Relaxed point defects in Ga8BiAs7 (F-43m)

Each is one defect in a periodic cell, named by the atoms that it adds and removes. Nearby atoms may have rearranged, and its site needn't be the most stable one. Unless it was free, the lattice is the bulk crystal's, which may come from another functional.

Ge in place of one Ga atom (As56Bi8Ga63Ge, charge +1), relaxed in r2SCAN:
128
Lattice="-11.5072 0 11.5072 0 11.5072 11.5072 -11.5072 11.5072 0" pbc="T T T"
As -2.889 2.883 0.004
Bi -5.757 5.753 0.003
As -8.627 8.622 0.007
As -2.885 0.001 2.884
As -5.754 2.878 2.879
As -8.628 5.75 2.881
As -2.872 5.749 2.881
As -11.503 8.621 2.884
As -5.754 8.631 2.883
Ga -4.321 4.319 4.321
Ga -7.187 7.184 4.322
Ga -10.096 10.068 4.338
Ga -12.944 12.916 4.336
Bi -0.01 5.745 5.744
Bi -5.76 11.497 5.749
Bi -5.757 0.002 5.753
As -8.63 2.877 5.754
As -5.752 5.752 5.757
As -14.385 8.63 5.758
As -8.625 8.631 5.756
As -2.876 8.63 5.756
As -11.505 11.507 5.771
As -14.379 14.384 5.753
As -8.628 14.388 5.77
Ga -7.188 4.318 7.188
Ga -4.319 7.187 7.189
Ga -12.946 10.069 7.198
Ga -10.071 12.943 7.203
Ga -10.001 7.263 7.267
Ga -7.266 9.997 7.273
Ga -15.75 13.015 7.266
Ga -13.017 15.747 7.27
As -8.627 0.001 8.625
As -8.629 5.747 8.638
As -14.384 5.754 8.634
As -17.26 8.631 8.634
As -11.503 8.631 8.633
As -5.753 8.629 8.632
As -14.383 11.51 8.633
As -8.627 11.505 8.636
As -2.879 11.504 8.631
As -17.265 14.383 8.638
As -11.507 14.385 8.635
As -5.755 14.381 8.635
As -14.384 17.258 8.632
As -8.633 17.26 8.635
As -11.508 20.134 8.631
Ga -7.27 7.272 9.997
Ga -9.996 9.999 10
Ga -13.017 13.02 9.999
Ga -15.746 15.747 9.998
Ga -10.099 4.331 10.073
Ga -12.946 7.197 10.07
Ga -15.819 10.07 10.071
Ga -4.326 10.076 10.08
Ga -18.684 12.917 10.074
Ga -7.189 12.943 10.08
Ga -10.071 15.825 10.079
Ga -12.938 18.688 10.079
Bi -5.765 5.745 11.498
As -11.508 5.768 11.509
As -14.383 8.631 11.513
As -8.63 8.633 11.509
As -17.248 11.506 11.511
Bi -11.507 11.508 11.508
As -5.756 11.507 11.51
Bi -0.059 11.457 11.453
As -20.137 14.385 11.529
As -14.382 14.385 11.509
As -8.63 14.384 11.512
As -11.507 17.257 11.51
As -14.385 20.134 11.51
Ga -12.945 4.333 12.919
Ga -10.072 7.2 12.945
Ga -18.681 10.068 12.922
Ga -7.19 10.077 12.945
Ga -15.815 12.942 12.945
Ga -4.33 12.941 12.943
Ga -12.938 15.825 12.945
Ga -10.073 18.683 12.944
Ga -15.75 7.263 13.016
Ga -13.016 9.999 13.019
Ge -21.539 12.976 12.988
Ga -9.995 13.019 13.02
Ga -7.265 15.749 13.02
Ga -15.756 18.765 13.025
Ga -18.761 15.762 13.053
Ga -13.039 21.482 13.062
As -8.625 5.769 14.392
As -11.507 8.634 14.386
As -5.754 8.632 14.384
As -20.128 11.521 14.397
As -14.38 11.505 14.388
As -8.63 11.509 14.385
As -22.998 14.386 14.389
As -17.245 14.388 14.39
As -11.504 14.384 14.386
As -14.382 17.26 14.384
Ga -13.019 7.272 15.746
Ga -15.744 9.996 15.749
Ga -7.267 13.02 15.748
Ga -10.071 10.078 15.826
Ga -12.937 12.943 15.826
Ga -18.759 13.054 15.764
Ga -9.996 15.748 15.75
Ga -21.471 15.761 15.761
Ga -15.819 15.836 15.837
Ga -18.685 18.704 15.839
Ga -13.026 18.769 15.757
Ga -15.756 21.498 15.76
As -8.632 8.633 17.263
As -11.507 11.507 17.26
As -14.381 14.381 17.262
As -17.259 17.262 17.266
Bi -11.506 17.259 17.258
Ga -12.937 10.076 18.691
Ga -10.073 12.941 18.687
Ga -18.688 15.835 18.705
Ga -15.827 18.695 18.699
Ga -15.754 13.025 18.769
Ga -13.024 15.759 18.767
Ga -21.499 18.766 18.767
Ga -18.765 21.499 18.77
As -11.507 14.389 20.128
Ga -13.043 13.064 21.481
Ga -15.757 15.758 21.5
Ga -18.769 18.77 21.499
Ga -21.466 21.483 21.486

Ge in place of one Ga atom (As28Bi4Ga31Ge, charge +1), loosely relaxed in HSE06:
64
Lattice="0 11.5072 0 -11.5072 0 0 0 0 11.5072" pbc="T T T"
As -5.736 0.014 0.008
As -8.621 2.887 0.02
As -2.871 2.891 0.012
Bi -5.757 5.75 0.001
As -11.494 5.772 0.008
As -8.617 8.635 0.011
As -2.869 8.639 0.007
Ga -4.31 1.445 1.442
Ga -1.424 4.34 1.418
Ga -10.063 7.198 1.442
Ga -7.168 10.083 1.417
Ge -10.024 1.482 1.467
Ga -4.244 7.265 1.515
Ga -7.251 4.257 1.555
Ga -1.532 9.976 1.575
As -8.636 0.025 2.876
As -2.882 0.011 2.897
As -11.482 2.87 2.874
As -5.73 2.89 2.89
As -8.618 5.777 2.891
As -2.865 5.758 2.882
As -11.497 8.626 2.897
As -5.75 8.643 2.882
Ga -7.255 1.549 4.249
Ga -9.959 4.252 4.249
Ga -1.43 1.417 4.34
Ga -4.303 4.336 4.335
Ga -7.172 7.205 4.335
Ga -1.51 7.265 4.259
Ga -4.242 9.998 4.259
Ga -10.091 10.078 4.34
As -11.499 0.009 5.774
Bi -5.769 -0.001 5.753
As -8.615 2.894 5.771
As -2.863 2.885 5.758
Bi -0.001 5.739 5.753
As -5.741 5.767 5.762
As -8.623 8.645 5.758
As -2.868 8.639 5.768
Ga -10.061 1.447 7.191
Ga -7.168 4.339 7.199
Ga -4.311 7.196 7.196
Ga -1.427 10.081 7.2
Ga -4.245 1.511 7.257
Ga -1.51 4.249 7.282
Ga -9.996 7.264 7.257
Ga -7.259 9.998 7.282
As -8.62 0.018 8.635
As -2.87 0.012 8.637
As -11.49 2.888 8.635
As -5.743 2.888 8.637
As -8.619 5.765 8.637
As -2.867 5.769 8.642
As -11.496 8.639 8.637
As -5.738 8.641 8.641
Ga -1.517 1.555 9.986
Ga -4.231 4.255 9.999
Ga -7.252 7.276 9.999
Ga -9.953 9.991 9.987
Ga -7.164 1.425 10.074
Ga -10.082 4.344 10.074
Ga -1.422 7.2 10.081
Ga -4.308 10.085 10.081
Bi -0.049 11.461 11.487

Ge in place of one Ga atom (As28Bi4Ga31Ge, atomic moments summing to 0.6 μB), relaxed in HSE06:
64
Lattice="0 11.5072 0 -11.5072 0 0 0 0 11.5072" pbc="T T T"
As -5.73 0.014 0.005
As -8.612 2.896 0.008
As -2.871 2.892 0.009
Bi -5.766 5.742 0.011
As -11.493 5.778 0.005
As -8.616 8.636 0.008
As -2.862 8.645 0.004
Ga -4.312 1.441 1.444
Ga -1.433 4.347 1.422
Ga -10.067 7.195 1.445
Ga -7.161 10.075 1.422
Ge -10.019 1.488 1.471
Ga -4.242 7.266 1.513
Ga -7.266 4.242 1.568
Ga -1.535 9.973 1.578
As -8.618 0.022 2.868
As -2.875 0.018 2.893
As -11.485 2.889 2.867
As -5.724 2.891 2.89
As -8.617 5.783 2.89
As -2.868 5.767 2.884
As -11.49 8.633 2.893
As -5.741 8.64 2.884
Ga -7.252 1.546 4.249
Ga -9.962 4.255 4.248
Ga -1.428 1.422 4.339
Ga -4.306 4.333 4.34
Ga -7.175 7.202 4.34
Ga -1.507 7.27 4.257
Ga -4.238 10.001 4.256
Ga -10.086 10.08 4.339
As -11.494 0.014 5.764
As -8.614 2.894 5.769
As -2.858 2.887 5.751
Bi -0.008 5.735 5.759
As -5.737 5.77 5.759
As -8.621 8.649 5.751
As -2.866 8.642 5.766
Bi -5.772 11.5 5.759
Ga -10.066 1.442 7.193
Ga -7.169 4.339 7.201
Ga -4.314 7.194 7.198
Ga -1.424 10.083 7.198
Ga -4.246 1.513 7.255
Ga -1.522 4.237 7.292
Ga -9.995 7.262 7.255
Ga -7.27 9.986 7.292
As -8.619 0.02 8.633
As -2.871 0.013 8.631
As -11.488 2.888 8.633
As -5.746 2.884 8.639
As -8.624 5.762 8.638
As -2.866 5.773 8.641
As -11.495 8.637 8.632
As -5.734 8.642 8.641
Ga -1.519 1.552 9.983
Ga -4.235 4.255 9.998
Ga -7.253 7.273 9.998
Ga -9.956 9.989 9.984
Ga -7.172 1.417 10.085
Ga -10.091 4.335 10.085
Ga -1.426 7.198 10.086
Ga -4.309 10.082 10.086
Bi -0.045 11.463 11.481

Ge in place of one Ga atom (As28Bi4Ga31Ge, charge -1), relaxed in HSE06:
64
Lattice="0 11.5072 0 -11.5072 0 0 0 0 11.5072" pbc="T T T"
Bi -5.75 5.758 0.04
Bi -11.195 0.313 0.276
Ga -1.403 10.104 1.336
Ga -4.31 1.424 1.427
Ga -1.5 4.315 1.382
Ga -10.083 7.198 1.427
Ga -7.193 10.008 1.382
Ga -7.304 4.204 1.497
Ga -4.215 7.293 1.513
Ge -9.282 2.225 2.248
As -0.033 8.65 2.822
As -2.858 11.474 2.822
As -5.745 2.858 2.867
As -0.09 2.934 2.892
As -8.65 5.763 2.867
As -2.878 5.754 2.869
As -5.754 8.629 2.869
As -8.574 11.418 2.892
Ga -1.494 7.27 4.222
Ga -4.238 10.014 4.222
Ga -1.465 1.406 4.296
Ga -7.225 1.48 4.27
Ga -10.028 4.283 4.27
Ga -4.326 4.308 4.303
Ga -7.199 7.182 4.303
Ga -10.102 10.043 4.296
As -8.642 2.866 5.742
As -2.889 2.865 5.743
As -5.771 5.736 5.741
As -8.642 8.618 5.743
As -2.889 8.619 5.727
As -0.007 11.5 5.737
Bi -0.01 5.798 5.809
Bi -5.71 11.498 5.809
Ga -10.076 1.431 7.186
Ga -7.209 4.299 7.181
Ga -4.332 7.176 7.166
Ga -1.447 10.061 7.168
Ga -4.201 1.512 7.314
Ga -1.53 4.221 7.256
Ga -9.996 7.306 7.314
Ga -7.287 9.978 7.256
As -0.048 2.837 8.62
As -5.767 2.872 8.634
As -8.636 5.741 8.634
As -2.899 5.739 8.617
As -5.769 8.609 8.617
As -8.671 11.46 8.62
As -0.02 8.668 8.66
As -2.84 11.487 8.66
Ga -7.205 1.374 10.024
Ga -4.265 4.241 10.003
Ga -10.134 4.302 10.024
Ga -7.267 7.243 10.003
Ga -1.408 1.377 10.099
Ga -1.452 7.18 10.052
Ga -10.131 10.1 10.099
Ga -4.328 10.055 10.052
As -8.678 2.83 11.411
As -2.886 2.836 11.457
As -0.019 5.747 11.495
As -8.671 8.622 11.457
As -2.86 8.648 11.485
As -5.76 11.489 11.495

Sb in place of one Ga atom (As28Bi4Ga31Sb), relaxed in r2SCAN:
64
Lattice="0 11.5072 0 -11.5072 0 0 0 0 11.5072" pbc="T T T"
As -5.757 0.041 0.024
As -2.868 2.835 0.046
As -11.453 5.737 0.026
As -8.659 8.632 0.044
Bi 0.001 11.499 0.015
Ga -1.411 4.303 1.425
Ga -7.189 10.086 1.426
Ga -4.328 1.399 1.476
Ga -9.98 1.511 1.503
Ga -7.236 4.258 1.465
Ga -10.092 7.17 1.474
Ga -4.235 7.259 1.495
Ga -1.507 9.982 1.524
As -5.755 2.867 2.834
As -8.631 5.737 2.832
As -11.494 2.864 2.879
As -2.864 5.744 2.854
As -5.754 8.626 2.853
As -0.02 8.621 2.904
As -8.629 11.505 2.883
As -2.872 11.471 2.902
Ga -7.259 1.526 4.224
Ga -9.967 4.231 4.225
Ga -4.295 4.258 4.235
Ga -7.244 7.197 4.234
Ga -1.423 1.412 4.317
Ga -1.528 7.233 4.26
Ga -4.264 9.965 4.258
Ga -10.086 10.073 4.32
As -5.878 5.619 5.495
Bi -5.748 0.02 5.744
As -2.863 2.866 5.738
Bi -11.477 5.743 5.745
As -8.628 8.634 5.74
As -8.651 2.839 5.753
As -2.894 8.602 5.795
As -0.013 11.485 5.763
Ga -7.193 4.293 7.144
Ga -10.089 1.403 7.207
Ga -1.404 4.143 7.236
Ga -7.345 10.092 7.234
Ga -1.427 10.061 7.234
Ga -4.225 1.513 7.262
Ga -9.975 7.264 7.263
Sb -4.483 7.01 7.382
As -8.642 0.046 8.647
As -2.859 0.022 8.646
As -11.447 2.85 8.649
As -5.715 2.904 8.617
As -8.583 5.775 8.615
As -11.469 8.629 8.648
As -2.575 5.6 8.754
As -5.891 8.922 8.755
Ga -1.487 1.528 10.012
Ga -4.165 4.218 10.013
Ga -7.276 7.333 10.012
Ga -9.969 10.012 10.011
Ga -7.163 1.466 10.062
Ga -10.028 4.335 10.061
Ga -1.335 7.192 10.144
Ga -4.297 10.163 10.143
Bi -5.724 5.773 11.447
As -8.614 2.882 11.497
As -2.863 8.631 11.5

Sb in place of one Ga atom (As28Bi4Ga31Sb, charge +1, atomic moments summing to 0.6 μB), loosely relaxed in r2SCAN:
64
Lattice="0 11.5072 0 -11.5072 0 0 0 0 11.5072" pbc="T T T"
As -2.891 2.892 0.002
As -8.619 8.618 0
As -2.877 8.637 0.005
Ga -4.326 1.435 1.429
Ga -1.509 4.398 1.409
Ga -10.077 7.186 1.429
Ga -7.114 9.998 1.41
Sb -10.012 1.51 1.493
Ga -4.25 7.259 1.506
Ga -7.239 4.276 1.556
Ga -1.552 9.957 1.601
As -2.899 0.009 2.896
As -5.744 2.878 2.883
As -8.634 5.77 2.886
As -2.906 5.782 2.886
As -11.501 8.612 2.899
As -5.726 8.604 2.886
As -8.485 11.365 2.95
As -0.154 3.026 2.955
Ga -7.24 1.529 4.261
Ga -9.986 4.272 4.259
Ga -4.321 4.327 4.329
Ga -7.183 7.192 4.33
Ga -1.529 7.263 4.254
Ga -4.247 9.984 4.253
Ga -1.479 1.425 4.357
Ga -10.081 10.034 4.354
As -11.504 0.005 5.743
As -8.633 2.881 5.746
As -2.893 2.887 5.768
Bi -0.027 5.742 5.756
As -5.754 5.758 5.754
As -8.625 8.619 5.769
As -2.875 8.637 5.764
Bi -5.767 11.487 5.758
Ga -10.077 1.435 7.174
Ga -4.256 1.498 7.247
Ga -7.185 4.325 7.177
Ga -4.323 7.189 7.187
Ga -10.015 7.253 7.246
Ga -1.43 10.083 7.183
Ga -1.533 4.244 7.281
Ga -7.268 9.982 7.281
As -8.632 0.009 8.622
As -2.884 0.006 8.613
As -11.503 2.881 8.621
As -5.738 2.888 8.601
As -8.625 5.773 8.6
As -2.879 5.769 8.64
As -5.744 8.633 8.639
As 0 8.627 8.612
Ga -7.138 1.413 10.021
Ga -1.558 1.566 9.953
Ga -4.248 4.247 9.982
Ga -10.1 4.374 10.021
Ga -7.262 7.261 9.981
Ga -9.946 9.952 9.952
Ga -1.431 7.2 10.076
Ga -4.314 10.082 10.076
As -8.509 3.002 11.375
Bi -0.148 11.362 11.37
As -5.75 0.001 11.505
Bi -5.755 5.754 11.493
As -0.004 5.766 11.503

Sb in place of one Ga atom (As56Bi8Ga63Sb, charge +2), relaxed in r2SCAN:
128
Lattice="-11.5072 0 11.5072 0 11.5072 11.5072 -11.5072 11.5072 0" pbc="T T T"
As -2.9 2.893 0.01
As -8.622 8.617 0.017
As -2.894 0.004 2.896
As -5.754 2.877 2.881
As -8.627 5.748 2.884
As -2.88 5.758 2.885
As -11.498 8.613 2.894
As -5.74 8.617 2.889
As -0.056 2.963 2.96
As -8.523 11.445 2.99
Ga -4.325 4.318 4.321
Ga -7.185 7.178 4.323
Ga -10.109 10.033 4.38
Ga -12.978 12.903 4.374
Bi -0.025 5.751 5.75
Bi -5.761 0.006 5.755
As -8.628 2.878 5.756
As -2.883 2.884 5.766
Bi -11.503 5.751 5.753
As -5.748 5.753 5.758
As -14.388 8.629 5.764
As -8.617 8.617 5.771
As -2.873 8.631 5.758
As -11.507 11.506 5.777
Bi -5.75 11.478 5.759
As -8.627 14.392 5.786
Ga -7.185 4.32 7.183
Ga -4.316 7.188 7.191
Ga -12.951 10.066 7.203
Ga -10.073 12.941 7.211
Ga -10.008 7.264 7.27
Ga -7.272 9.996 7.286
Ga -15.749 13.01 7.267
Ga -13.016 15.741 7.281
As -8.621 0.006 8.623
As -11.501 2.894 8.612
As -5.743 2.885 8.628
As -14.385 5.757 8.637
As -8.62 5.761 8.629
As -17.26 8.632 8.638
As -11.503 8.635 8.634
As -5.749 8.63 8.635
As -14.381 11.512 8.635
As -8.63 11.507 8.642
As -2.887 11.504 8.623
As -11.505 14.382 8.64
As -5.758 14.379 8.637
As -14.381 17.26 8.634
As -8.636 17.259 8.638
As -11.506 20.121 8.62
Ga -10.112 4.374 10.039
Ga -7.273 7.282 10
Ga -9.998 9.999 10.003
Ga -18.642 12.908 10.04
Ga -13.018 13.019 10.002
Ga -15.735 15.744 10.001
Ga -12.951 7.206 10.066
Ga -15.813 10.068 10.067
Ga -4.33 10.078 10.086
Ga -7.191 12.944 10.084
Ga -10.071 15.824 10.083
Ga -12.935 18.684 10.083
Bi -0.2 11.329 11.321
As -8.547 2.966 11.454
As -11.509 5.781 11.505
Bi -5.76 5.75 11.488
As -14.381 8.635 11.514
As -8.631 8.636 11.513
As -17.239 11.508 11.51
Bi -11.505 11.51 11.51
As -5.757 11.507 11.513
As -14.38 14.384 11.514
As -8.63 14.384 11.514
As -11.506 17.256 11.513
Bi -5.762 17.258 11.513
As -14.397 20.121 11.514
Ga -12.975 4.372 12.9
Ga -10.072 7.206 12.946
Ga -18.64 10.037 12.91
Ga -7.19 10.078 12.949
Ga -15.808 12.942 12.946
Ga -4.337 12.94 12.946
Ga -12.937 15.824 12.948
Ga -10.072 18.674 12.947
Ga -15.747 7.263 13.007
Ga -13.013 10.002 13.019
Sb -21.562 12.935 12.958
Ga -9.995 13.02 13.022
Ga -7.267 15.747 13.022
Ga -15.764 18.758 13.036
Ga -18.728 15.797 13.087
Ga -13.076 21.444 13.111
As -8.621 5.784 14.399
As -11.503 8.638 14.386
As -5.754 8.634 14.386
As -14.376 11.509 14.389
As -8.63 11.511 14.386
As -17.231 14.393 14.395
As -11.503 14.385 14.387
As -14.38 17.259 14.385
Ga -13.018 7.281 15.739
Ga -15.732 9.995 15.742
Ga -7.268 13.02 15.748
Ga -10.068 10.081 15.827
Ga -12.933 12.946 15.827
Ga -18.722 13.087 15.806
Ga -9.997 15.748 15.752
Ga -21.445 15.793 15.794
Ga -15.812 15.847 15.846
Ga -18.677 18.713 15.849
Ga -13.033 18.763 15.769
Ga -15.765 21.493 15.773
As -8.632 8.636 17.263
As -11.503 11.51 17.261
As -14.379 14.382 17.261
As -17.259 17.263 17.27
Ga -12.931 10.079 18.687
Ga -10.07 12.943 18.683
Ga -18.682 15.843 18.714
Ga -15.829 18.697 18.703
Ga -15.758 13.035 18.765
Ga -13.031 15.767 18.764
Ga -21.489 18.759 18.759
Ga -18.76 21.496 18.77
Ga -13.078 13.115 21.447
Ga -15.764 15.765 21.495
Ga -18.766 18.767 21.497
Ga -21.428 21.447 21.456

Sb in place of one Ga atom (As28Bi4Ga31Sb, charge +2), loosely relaxed in HSE06:
64
Lattice="0 11.5072 0 -11.5072 0 0 0 0 11.5072" pbc="T T T"
As -2.885 2.885 0.003
As -8.621 8.621 0.003
Ga -4.318 1.436 1.43
Sb -10.036 1.471 1.425
Ga -1.467 4.366 1.39
Ga -10.07 7.188 1.43
Ga -7.14 10.039 1.39
Ga -4.251 7.256 1.503
Ga -7.214 4.293 1.575
Ga -1.573 9.934 1.622
As -2.907 0.002 2.9
As -5.727 2.882 2.884
As -0.058 2.931 2.939
As -8.625 5.78 2.884
As -2.883 5.757 2.877
As -11.504 8.6 2.899
As -5.749 8.623 2.877
As -8.576 11.449 2.939
Ga -7.235 1.56 4.267
Ga -9.946 4.272 4.267
Ga -4.311 4.332 4.331
Ga -7.175 7.196 4.331
Ga -1.528 7.252 4.259
Ga -4.254 9.978 4.26
Ga -1.473 1.384 4.366
Ga -10.123 10.033 4.366
Bi -0.021 5.73 5.749
Bi -5.777 11.486 5.749
As -8.619 2.888 5.769
As -2.875 2.885 5.757
As -5.743 5.764 5.753
As -8.622 8.631 5.756
As -2.877 8.63 5.764
As -0.003 11.504 5.774
Ga -10.068 1.439 7.179
Ga -4.254 1.5 7.236
Ga -7.168 4.338 7.182
Ga -4.317 7.189 7.19
Ga -10.006 7.252 7.235
Ga -1.439 10.067 7.194
Ga -1.52 4.24 7.281
Ga -7.266 9.986 7.281
As -8.626 0.016 8.623
As -2.885 0.004 8.617
As -11.491 2.88 8.623
As -5.734 2.889 8.609
As -8.617 5.772 8.609
As -2.872 5.765 8.633
As -11.502 8.621 8.617
As -5.742 8.634 8.633
Ga -1.556 1.576 9.945
Ga -9.93 9.95 9.945
Ga -7.128 1.405 10.025
Ga -4.232 4.248 9.982
Ga -10.102 4.378 10.024
Ga -7.259 7.274 9.982
Ga -1.43 7.193 10.067
Ga -4.313 10.076 10.067
As -8.528 2.979 11.437
Bi -0.183 11.323 11.368
As -5.736 0.005 11.503
As -11.502 5.77 11.503
Bi -5.753 5.753 11.478
As -2.877 8.63 11.503

Sb in place of one Ga atom (As28Bi4Ga31Sb, charge +1, atomic moments summing to 0.5 μB), loosely relaxed in HSE06:
64
Lattice="0 11.5072 0 -11.5072 0 0 0 0 11.5072" pbc="T T T"
As -2.872 8.64 0.001
Ga -4.326 1.434 1.427
Ga -1.525 4.401 1.4
Ga -10.078 7.186 1.427
Ga -7.111 9.987 1.399
Ga -7.242 4.269 1.54
Ga -4.244 7.268 1.511
Sb -9.991 1.515 1.55
Ga -1.542 9.971 1.581
As -2.897 0.012 2.891
As -5.749 2.872 2.878
As -0.176 3.038 2.943
As -8.641 5.762 2.877
As -2.906 5.785 2.887
As -11.501 8.616 2.89
As -5.728 8.606 2.887
As -8.474 11.332 2.946
Ga -7.232 1.502 4.256
Ga -10.009 4.28 4.258
Ga -4.327 4.328 4.325
Ga -7.184 7.184 4.325
Ga -1.524 7.269 4.253
Ga -4.243 9.988 4.253
Ga -1.481 1.432 4.353
Ga -10.082 10.031 4.354
As -11.505 0.008 5.74
As -8.641 2.87 5.722
As -2.905 2.88 5.767
As -5.754 5.758 5.756
Bi -0.026 5.76 5.768
As -8.632 8.608 5.767
As -2.873 8.638 5.765
Bi -5.753 11.485 5.767
Ga -10.076 1.437 7.165
Ga -7.195 4.317 7.162
Ga -4.321 7.192 7.187
Ga -1.427 10.085 7.182
Ga -4.253 1.499 7.266
Ga -1.534 4.247 7.268
Ga -10.012 7.26 7.266
Ga -7.265 9.977 7.268
As -8.625 0.011 8.607
As -2.864 0.01 8.63
As -11.502 2.887 8.607
As -5.757 2.884 8.609
As -8.628 5.755 8.609
As -2.88 5.768 8.635
As -11.501 8.649 8.63
As -5.743 8.633 8.635
Ga -7.145 1.4 10.03
Ga -1.539 1.578 9.966
Ga -4.257 4.252 9.978
Ga -10.112 4.366 10.029
Ga -7.26 7.256 9.978
Ga -9.933 9.973 9.966
Ga -1.433 7.207 10.068
Ga -4.305 10.08 10.068
As -8.549 2.964 11.399
Bi -0.105 11.406 11.404
As -2.903 2.892 11.502
Bi -5.752 5.76 11.496
As -0.014 5.771 11.503
As -8.619 8.608 11.503
As -5.741 11.498 11.503

Sb in place of one Ga atom (As28Bi4Ga31Sb), loosely relaxed in HSE06:
64
Lattice="0 11.5072 0 -11.5072 0 0 0 0 11.5072" pbc="T T T"
Bi -5.731 5.777 0.025
As -2.852 8.656 0.01
Bi -11.454 0.053 0.086
Ga -4.349 1.412 1.426
Ga -1.618 4.424 1.391
Ga -10.096 7.159 1.426
Ga -7.083 9.89 1.391
Ga -7.266 4.241 1.495
Ga -4.215 7.292 1.539
Ga -1.5 10.007 1.564
Sb -9.838 1.669 1.796
As -2.906 0.002 2.89
As -5.79 2.839 2.868
As -0.334 3.106 2.931
As -8.668 5.718 2.868
As -2.935 5.794 2.914
As -11.506 8.602 2.89
As -5.714 8.573 2.914
As -8.402 11.173 2.931
Ga -7.247 1.405 4.229
Ga -10.103 4.261 4.229
Ga -1.512 1.463 4.344
Ga -4.361 4.297 4.321
Ga -7.211 7.146 4.32
Ga -1.52 7.263 4.265
Ga -10.045 9.995 4.344
Ga -4.246 9.988 4.266
As 0.001 0.001 5.701
As -8.679 2.829 5.656
As -2.934 2.869 5.791
As -5.779 5.728 5.758
Bi -0.012 5.784 5.809
As -8.639 8.573 5.791
As -2.875 8.633 5.775
Bi -5.724 11.495 5.809
Ga -10.088 1.42 7.147
Ga -7.241 4.267 7.127
Ga -4.333 7.175 7.184
Ga -1.415 10.093 7.178
Ga -4.227 1.496 7.33
Ga -1.548 4.243 7.262
Ga -10.012 7.28 7.33
Ga -7.265 9.96 7.262
As -5.78 2.876 8.607
As -0.009 2.871 8.599
As -8.631 5.728 8.607
As -2.89 5.763 8.639
As -5.745 8.618 8.639
As -8.636 11.499 8.599
As -2.818 0.004 8.679
As -11.504 8.689 8.679
Ga -7.161 1.385 10.02
Ga -1.479 1.56 10.041
Ga -10.123 4.347 10.02
Ga -4.289 4.253 9.974
Ga -7.255 7.219 9.974
Ga -9.948 10.028 10.04
Ga -1.437 7.207 10.075
Ga -4.301 10.07 10.075
As -8.554 2.954 11.342
As -2.941 2.88 11.486
As -0.041 5.747 11.5
As -8.628 8.566 11.486
As -5.76 11.467 11.5

W in place of one Ga atom (As28Bi4Ga31W, charge +3), loosely relaxed in r2SCAN:
64
Lattice="0 11.5072 0 -11.5072 0 0 0 0 11.5072" pbc="T T T"
As -2.9 2.866 0.012
As -8.64 8.607 0.012
Bi -11.362 0.145 0.089
Ga -4.331 1.418 1.44
Ga -1.494 4.375 1.378
Ga -10.088 7.175 1.44
Ga -7.131 10.014 1.377
Ga -4.21 7.298 1.498
Ga -1.503 10.004 1.545
Ga -7.233 4.273 1.572
W -9.865 1.638 1.678
As -5.735 2.875 2.878
As -0.094 2.862 2.865
As -8.632 5.771 2.879
As -2.902 5.756 2.874
As -5.751 8.606 2.873
As -0.003 8.61 2.882
As -8.642 11.412 2.868
As -2.897 11.504 2.882
Ga -7.285 1.555 4.217
Ga -9.952 4.22 4.216
Ga -1.541 7.264 4.244
Ga -4.242 9.966 4.244
Ga -4.328 4.325 4.329
Ga -7.181 7.179 4.328
Ga -1.502 1.383 4.387
Ga -10.124 10.005 4.388
Bi -0.017 5.721 5.719
Bi -5.785 11.489 5.718
As -8.637 2.87 5.761
As -2.894 2.882 5.771
As -5.755 5.752 5.754
As -8.623 8.613 5.771
As -2.884 8.622 5.763
As -0.01 11.497 5.77
Ga -10.079 1.428 7.174
Ga -7.184 4.321 7.168
Ga -4.326 7.181 7.177
Ga -1.441 10.064 7.184
Ga -4.254 1.503 7.252
Ga -1.522 4.248 7.268
Ga -10.003 7.254 7.252
Ga -7.258 9.985 7.268
As -8.634 0.01 8.618
As -11.495 2.873 8.618
As -5.757 2.879 8.615
As -8.626 5.75 8.614
As -2.867 5.774 8.624
As -5.733 8.639 8.624
As -0.01 8.639 8.633
As -2.867 11.497 8.632
Ga -4.223 4.244 9.941
Ga -7.262 7.284 9.941
Ga -7.127 1.386 10.022
Ga -1.54 1.571 9.957
Ga -10.119 4.38 10.022
Ga -9.936 9.966 9.958
Ga -1.426 7.192 10.067
Ga -4.313 10.08 10.066
As -8.671 2.836 11.48
Bi -5.763 5.744 11.478
As -0.007 5.763 11.504
As -2.845 8.661 11.48
As -5.743 11.5 11.503

W in place of one Ga atom (As28Bi4Ga31W, charge +1, atomic moments summing to 1.7 μB), loosely relaxed in r2SCAN:
64
Lattice="0 11.5072 0 -11.5072 0 0 0 0 11.5072" pbc="T T T"
Ga -4.33 1.426 1.43
Ga -1.479 4.344 1.406
Ga -10.081 7.176 1.43
Ga -7.162 10.028 1.406
Ga -7.249 4.257 1.506
Ga -4.234 7.272 1.497
Ga -1.508 9.999 1.521
W -9.963 1.543 1.604
As -5.746 2.884 2.866
As -0.045 2.905 2.909
As -8.623 5.76 2.866
As -2.89 5.761 2.881
As -5.745 8.616 2.881
As -0.003 8.616 2.873
As -8.602 11.461 2.909
As -2.89 11.503 2.873
Ga -7.249 1.544 4.247
Ga -9.962 4.258 4.247
Ga -1.521 7.265 4.243
Ga -4.241 9.985 4.243
Ga -4.329 4.322 4.319
Ga -7.184 7.178 4.319
Ga -1.485 1.413 4.352
Ga -10.094 10.021 4.352
Bi -0.004 5.757 5.748
Bi -5.749 11.502 5.747
As -0.007 11.499 5.75
As -8.633 2.873 5.76
As -2.893 2.884 5.764
As -5.754 5.752 5.754
As -8.622 8.613 5.764
As -2.879 8.626 5.756
Ga -10.081 1.426 7.176
Ga -7.185 4.321 7.179
Ga -4.322 7.184 7.182
Ga -1.435 10.071 7.181
Ga -4.247 1.512 7.271
Ga -1.517 4.253 7.257
Ga -9.994 7.26 7.27
Ga -7.253 9.99 7.257
As -8.623 0 8.608
As -5.756 2.881 8.624
As 0.001 2.883 8.608
As -8.625 5.75 8.623
As -2.874 5.763 8.625
As -5.744 8.633 8.625
As -0.004 8.635 8.634
As -2.871 11.502 8.634
Ga -7.169 1.412 10.044
Ga -1.53 1.558 9.969
Ga -10.095 4.338 10.043
Ga -4.243 4.252 9.974
Ga -7.255 7.263 9.974
Ga -9.948 9.976 9.969
Ga -1.431 7.187 10.073
Ga -4.319 10.075 10.073
Bi -11.476 0.03 11.486
As -8.644 2.863 11.495
As -2.899 2.877 11.502
As -0.007 5.748 11.504
Bi -5.745 5.761 11.488
As -8.629 8.607 11.502
As -2.862 8.644 11.499
As -5.758 11.5 11.504
